Relaxed structures from a DFT study of Ta(C2H4)F4 adsorbed on Al-terminated Al3Ta(110)

They can include metastable forms and reference structures, such as a clean host or a free molecule. Learned potentials proposed many of the starting structures, and made any amorphous part.

A slab (Al66C2F4H4Ta19), relaxed in rev-vdW-DF2 with the first 48 atoms held:
95
Lattice="10.8783 0 0 -2.7196 12.8247 0 0 0 25" pbc="T T F"
Al 1.36 2.138 6
Al 4.079 2.138 6
Al 6.799 2.138 6
Al 9.518 2.138 6
Al -1.36 6.412 6
Al 1.36 6.412 6
Al 4.079 6.412 6
Al 6.799 6.412 6
Al -1.36 10.687 6
Al 1.36 10.687 6
Al 4.079 10.687 6
Al 6.799 10.687 6
Al 0 0 7.36
Ta 2.72 0 7.36
Al 5.439 0 7.36
Ta 8.159 0 7.36
Ta 0 4.275 7.36
Al 2.72 4.275 7.36
Ta 5.439 4.275 7.36
Al 8.159 4.275 7.36
Al 0 8.55 7.36
Ta 2.72 8.55 7.36
Al 5.439 8.55 7.36
Ta 8.159 8.55 7.36
Al 1.36 2.138 8.72
Al 4.079 2.138 8.72
Al 6.799 2.138 8.72
Al 9.518 2.138 8.72
Al -1.36 6.412 8.72
Al 1.36 6.412 8.72
Al 4.079 6.412 8.72
Al 6.799 6.412 8.72
Al -1.36 10.687 8.72
Al 1.36 10.687 8.72
Al 4.079 10.687 8.72
Al 6.799 10.687 8.72
Ta 0 0 10.079
Al 2.72 0 10.079
Ta 5.439 0 10.079
Al 8.159 0 10.079
Al 0 4.275 10.079
Ta 2.72 4.275 10.079
Al 5.439 4.275 10.079
Ta 8.159 4.275 10.079
Ta 0 8.55 10.079
Al 2.72 8.55 10.079
Ta 5.439 8.55 10.079
Al 8.159 8.55 10.079
Al 1.361 2.142 11.424
Al 4.078 2.131 11.398
Al 6.801 2.132 11.392
Al 9.522 2.142 11.428
Al -1.357 6.409 11.432
Al 1.362 6.406 11.431
Al 4.079 6.42 11.382
Al 6.801 6.419 11.395
Al -1.362 10.685 11.419
Al 1.358 10.679 11.413
Al 4.08 10.69 11.414
Al 6.799 10.694 11.418
Ta 2.721 0.003 12.785
Ta 8.155 0.024 12.79
Ta 0.02 4.27 12.811
Ta 5.433 4.276 12.765
Ta 2.723 8.536 12.775
Ta 8.153 8.535 12.799
Al 8.149 4.279 12.928
Al -0.007 0.045 13.033
Al 2.732 4.273 13.01
Al -0.008 8.502 13.045
Al 5.438 8.577 12.986
Al 2.719 12.805 12.985
Al 4.11 2.119 14.019
Al 6.764 2.127 14.013
Al 4.105 6.429 13.984
Al 6.765 6.422 14.015
Al 1.357 10.679 14.05
Al 1.42 2.096 14.141
Al 9.462 2.191 14.138
Al -1.363 10.688 14.056
Al 4.079 10.689 14.052
Al 6.797 10.696 14.06
Al 1.368 6.438 14.165
Al 9.466 6.365 14.154
F 9.537 2.76 15.826
Ta 0.267 4.324 15.8
F 1.193 2.389 15.926
F 9.57 5.858 15.88
H 3.098 4.656 16.06
H 2.196 6.985 16.1
C 1.521 6.151 16.363
C 2.177 4.84 16.631
H 0.834 6.536 17.131
F -0.366 4.244 17.589
H 2.256 4.488 17.666

A slab (Al66C2F4H4Ta19), relaxed in rev-vdW-DF2 with the first 48 atoms held:
95
Lattice="10.8783 0 0 -2.7196 12.8247 0 0 0 25" pbc="T T F"
Al 1.36 2.138 6
Al 4.079 2.138 6
Al 6.799 2.138 6
Al 9.518 2.138 6
Al -1.36 6.412 6
Al 1.36 6.412 6
Al 4.079 6.412 6
Al 6.799 6.412 6
Al -1.36 10.687 6
Al 1.36 10.687 6
Al 4.079 10.687 6
Al 6.799 10.687 6
Al 0 0 7.36
Ta 2.72 0 7.36
Al 5.439 0 7.36
Ta 8.159 0 7.36
Ta 0 4.275 7.36
Al 2.72 4.275 7.36
Ta 5.439 4.275 7.36
Al 8.159 4.275 7.36
Al 0 8.55 7.36
Ta 2.72 8.55 7.36
Al 5.439 8.55 7.36
Ta 8.159 8.55 7.36
Al 1.36 2.138 8.72
Al 4.079 2.138 8.72
Al 6.799 2.138 8.72
Al 9.518 2.138 8.72
Al -1.36 6.412 8.72
Al 1.36 6.412 8.72
Al 4.079 6.412 8.72
Al 6.799 6.412 8.72
Al -1.36 10.687 8.72
Al 1.36 10.687 8.72
Al 4.079 10.687 8.72
Al 6.799 10.687 8.72
Ta 0 0 10.079
Al 2.72 0 10.079
Ta 5.439 0 10.079
Al 8.159 0 10.079
Al 0 4.275 10.079
Ta 2.72 4.275 10.079
Al 5.439 4.275 10.079
Ta 8.159 4.275 10.079
Ta 0 8.55 10.079
Al 2.72 8.55 10.079
Ta 5.439 8.55 10.079
Al 8.159 8.55 10.079
Al 1.357 2.142 11.426
Al 4.078 2.132 11.395
Al 6.8 2.132 11.401
Al 9.517 2.143 11.42
Al 4.077 6.421 11.387
Al 6.8 6.418 11.401
Al 9.517 6.407 11.414
Al -1.356 10.691 11.417
Al 1.362 10.682 11.42
Al 4.077 10.682 11.416
Al 6.799 10.696 11.411
Al 1.356 6.405 11.463
Ta 2.722 0.018 12.807
Ta 8.155 0.006 12.778
Ta -0.025 4.278 12.812
Ta 5.448 4.275 12.765
Ta 2.722 8.52 12.801
Ta 8.153 8.556 12.777
Al 2.736 4.282 12.898
Al 0.007 0.049 13.026
Al 8.143 4.265 13.021
Al 0.016 8.508 13.012
Al 5.437 8.568 12.986
Al 2.719 12.804 12.992
Al 4.117 2.134 14.016
Al 6.774 2.123 14.03
Al 4.108 6.42 13.999
Al 6.765 6.424 14.027
Al 6.795 10.698 14.048
Al 9.46 2.073 14.131
Al 1.42 2.23 14.147
Al 9.442 6.52 14.11
Al -1.36 10.688 14.056
Al 1.358 10.68 14.065
Al 4.07 10.679 14.054
Al 1.403 6.258 14.234
F 1.376 2.945 15.849
Ta -0.253 4.363 15.751
F -0.942 6.459 15.848
F 9.892 2.3 15.887
F 8.812 4.416 16.329
H 2.639 5.4 16.27
C 1.613 5.779 16.389
H 1.617 6.87 16.545
C 0.855 5.039 17.45
H 1.415 4.271 17.993
H 0.241 5.662 18.111

A slab (Al66C2F4H4Ta19), relaxed in rev-vdW-DF2 with the first 48 atoms held:
95
Lattice="10.8783 0 0 -2.7196 12.8247 0 0 0 25" pbc="T T F"
Al 1.36 2.138 6
Al 4.079 2.138 6
Al 6.799 2.138 6
Al 9.518 2.138 6
Al -1.36 6.412 6
Al 1.36 6.412 6
Al 4.079 6.412 6
Al 6.799 6.412 6
Al -1.36 10.687 6
Al 1.36 10.687 6
Al 4.079 10.687 6
Al 6.799 10.687 6
Al 0 0 7.36
Ta 2.72 0 7.36
Al 5.439 0 7.36
Ta 8.159 0 7.36
Ta 0 4.275 7.36
Al 2.72 4.275 7.36
Ta 5.439 4.275 7.36
Al 8.159 4.275 7.36
Al 0 8.55 7.36
Ta 2.72 8.55 7.36
Al 5.439 8.55 7.36
Ta 8.159 8.55 7.36
Al 1.36 2.138 8.72
Al 4.079 2.138 8.72
Al 6.799 2.138 8.72
Al 9.518 2.138 8.72
Al -1.36 6.412 8.72
Al 1.36 6.412 8.72
Al 4.079 6.412 8.72
Al 6.799 6.412 8.72
Al -1.36 10.687 8.72
Al 1.36 10.687 8.72
Al 4.079 10.687 8.72
Al 6.799 10.687 8.72
Ta 0 0 10.079
Al 2.72 0 10.079
Ta 5.439 0 10.079
Al 8.159 0 10.079
Al 0 4.275 10.079
Ta 2.72 4.275 10.079
Al 5.439 4.275 10.079
Ta 8.159 4.275 10.079
Ta 0 8.55 10.079
Al 2.72 8.55 10.079
Ta 5.439 8.55 10.079
Al 8.159 8.55 10.079
Al 1.361 2.138 11.432
Al 4.082 2.132 11.411
Al 6.798 2.142 11.399
Al 9.519 2.144 11.397
Al -1.361 6.416 11.419
Al 1.356 6.409 11.418
Al 4.079 6.406 11.41
Al 6.801 6.418 11.413
Al -1.359 10.687 11.433
Al 1.363 10.692 11.41
Al 4.079 10.682 11.401
Al 6.799 10.681 11.396
Ta 2.741 0 12.79
Ta 8.145 0.001 12.772
Ta -0.004 4.258 12.804
Ta 5.445 4.272 12.77
Ta 2.724 8.546 12.775
Ta 8.156 8.574 12.798
Al 10.865 0 12.932
Al 2.706 4.239 13.016
Al 8.161 4.296 12.987
Al 5.442 8.532 12.986
Al -0.013 8.581 13.017
Al 5.449 -0.001 13.089
Al 9.48 2.142 14.02
Al 6.828 2.162 14.026
Al 4.079 6.404 14.048
Al 4.109 10.663 14.027
Al 6.762 10.685 14.021
Al 4.142 2.225 14.093
Al -1.356 6.416 14.064
Al 1.359 6.414 14.06
Al 6.804 6.416 14.052
Al 1.421 10.598 14.093
Al 1.279 2.069 14.178
Al -1.441 10.755 14.177
Ta 2.978 -0.001 15.652
F 3.714 2.058 15.829
F 0.992 10.763 15.828
F 1.391 1.391 15.927
F -1.329 11.435 15.926
H 5.475 0.909 16.809
H 2.754 11.91 16.809
C 2.154 12.822 16.859
C 0.984 12.823 17.734
H 3.442 0.919 18.266
H 0.721 11.903 18.266

A slab (Al66C2F4H4Ta19), relaxed in rev-vdW-DF2 with the first 48 atoms held:
95
Lattice="10.8783 0 0 -2.7196 12.8247 0 0 0 25" pbc="T T F"
Al 1.36 2.138 6
Al 4.079 2.138 6
Al 6.799 2.138 6
Al 9.518 2.138 6
Al -1.36 6.412 6
Al 1.36 6.412 6
Al 4.079 6.412 6
Al 6.799 6.412 6
Al -1.36 10.687 6
Al 1.36 10.687 6
Al 4.079 10.687 6
Al 6.799 10.687 6
Al 0 0 7.36
Ta 2.72 0 7.36
Al 5.439 0 7.36
Ta 8.159 0 7.36
Ta 0 4.275 7.36
Al 2.72 4.275 7.36
Ta 5.439 4.275 7.36
Al 8.159 4.275 7.36
Al 0 8.55 7.36
Ta 2.72 8.55 7.36
Al 5.439 8.55 7.36
Ta 8.159 8.55 7.36
Al 1.36 2.138 8.72
Al 4.079 2.138 8.72
Al 6.799 2.138 8.72
Al 9.518 2.138 8.72
Al -1.36 6.412 8.72
Al 1.36 6.412 8.72
Al 4.079 6.412 8.72
Al 6.799 6.412 8.72
Al -1.36 10.687 8.72
Al 1.36 10.687 8.72
Al 4.079 10.687 8.72
Al 6.799 10.687 8.72
Ta 0 0 10.079
Al 2.72 0 10.079
Ta 5.439 0 10.079
Al 8.159 0 10.079
Al 0 4.275 10.079
Ta 2.72 4.275 10.079
Al 5.439 4.275 10.079
Ta 8.159 4.275 10.079
Ta 0 8.55 10.079
Al 2.72 8.55 10.079
Ta 5.439 8.55 10.079
Al 8.159 8.55 10.079
Al 1.358 2.144 11.421
Al 4.077 2.134 11.394
Al 6.8 2.131 11.394
Al 9.52 2.14 11.428
Al -1.359 6.407 11.39
Al 1.36 6.408 11.44
Al 4.078 6.418 11.398
Al 6.799 6.416 11.408
Al -1.36 10.69 11.419
Al 1.359 10.679 11.417
Al 4.08 10.684 11.416
Al 6.801 10.694 11.415
Ta 2.72 0.015 12.793
Ta 8.154 0.012 12.789
Ta -0.006 4.265 12.801
Ta 5.438 4.276 12.772
Ta 2.724 8.531 12.797
Ta 8.163 8.549 12.794
Al -0.003 0.058 13.047
Al 2.722 4.286 12.962
Al 8.146 4.252 12.969
Al 0.009 8.518 13.048
Al 5.446 8.56 12.996
Al 2.718 12.803 12.985
Al 4.108 2.127 14.01
Al 6.768 2.12 14.014
Al 4.105 6.424 14.021
Al 6.794 6.408 14.041
Al 9.489 6.381 14.006
Al 1.403 2.172 14.121
Al 9.466 2.169 14.142
Al -1.356 10.696 14.054
Al 1.358 10.686 14.057
Al 4.078 10.685 14.053
Al 6.8 10.699 14.053
Al 1.373 6.37 14.164
F 1.386 2.547 15.938
F 9.523 2.542 15.929
F 1.305 5.866 15.932
Ta 0.046 4.151 16.218
F 9.536 5.385 16.538
H 2.091 3.864 18.102
C 1.067 4.254 18.113
C -0.052 3.324 18.214
H 0.141 2.249 18.267
H 0.993 5.242 18.583
H 9.927 3.63 18.76

A slab (Al66C2F4H4Ta19), relaxed in rev-vdW-DF2 with the first 48 atoms held:
95
Lattice="10.8783 0 0 -2.7196 12.8247 0 0 0 25" pbc="T T F"
Al 1.36 2.138 6
Al 4.079 2.138 6
Al 6.799 2.138 6
Al 9.518 2.138 6
Al -1.36 6.412 6
Al 1.36 6.412 6
Al 4.079 6.412 6
Al 6.799 6.412 6
Al -1.36 10.687 6
Al 1.36 10.687 6
Al 4.079 10.687 6
Al 6.799 10.687 6
Al 0 0 7.36
Ta 2.72 0 7.36
Al 5.439 0 7.36
Ta 8.159 0 7.36
Ta 0 4.275 7.36
Al 2.72 4.275 7.36
Ta 5.439 4.275 7.36
Al 8.159 4.275 7.36
Al 0 8.55 7.36
Ta 2.72 8.55 7.36
Al 5.439 8.55 7.36
Ta 8.159 8.55 7.36
Al 1.36 2.138 8.72
Al 4.079 2.138 8.72
Al 6.799 2.138 8.72
Al 9.518 2.138 8.72
Al -1.36 6.412 8.72
Al 1.36 6.412 8.72
Al 4.079 6.412 8.72
Al 6.799 6.412 8.72
Al -1.36 10.687 8.72
Al 1.36 10.687 8.72
Al 4.079 10.687 8.72
Al 6.799 10.687 8.72
Ta 0 0 10.079
Al 2.72 0 10.079
Ta 5.439 0 10.079
Al 8.159 0 10.079
Al 0 4.275 10.079
Ta 2.72 4.275 10.079
Al 5.439 4.275 10.079
Ta 8.159 4.275 10.079
Ta 0 8.55 10.079
Al 2.72 8.55 10.079
Ta 5.439 8.55 10.079
Al 8.159 8.55 10.079
Al 1.356 2.137 11.421
Al 4.08 2.138 11.395
Al 6.804 2.141 11.393
Al 9.521 2.141 11.402
Al 1.363 6.408 11.405
Al 4.084 6.418 11.409
Al 6.799 6.418 11.408
Al 9.509 6.408 11.405
Al -1.352 10.681 11.444
Al 4.066 10.685 11.434
Al 6.798 10.684 11.428
Al 1.363 10.684 11.458
Ta 2.718 8.533 12.726
Ta 8.156 -0.001 12.782
Ta -0.009 4.285 12.786
Ta 5.451 4.266 12.77
Ta 8.151 8.548 12.776
Ta 2.732 0.011 12.919
Al 5.467 0.025 12.937
Al 0.003 8.489 12.881
Al 10.861 0.006 13.01
Al 2.715 4.283 12.997
Al 8.161 4.302 12.98
Al 5.426 8.556 13.024
Al 6.851 2.169 14.016
Al 9.485 2.16 14.022
Al 4.073 6.419 14.048
Al 6.788 6.414 14.043
Al 1.266 2.222 14.129
Al 4.165 2.257 14.063
Al 1.38 6.429 14.056
Al 9.509 6.422 14.056
Al -1.405 10.616 14.132
Al 4.062 10.679 14.146
Al 6.777 10.685 14.076
Al 1.469 10.558 14.214
F 0.003 10.108 15.331
Ta 2.82 0.19 15.619
F 1.496 1.832 15.926
F 3.962 1.908 15.881
C 2.699 10.855 15.94
H 5.381 0.143 16.311
H 2.239 9.923 16.323
H 3.723 10.805 16.372
F -1.3 12.025 16.435
C 1.962 12.12 16.404
H 1.708 12.053 17.488
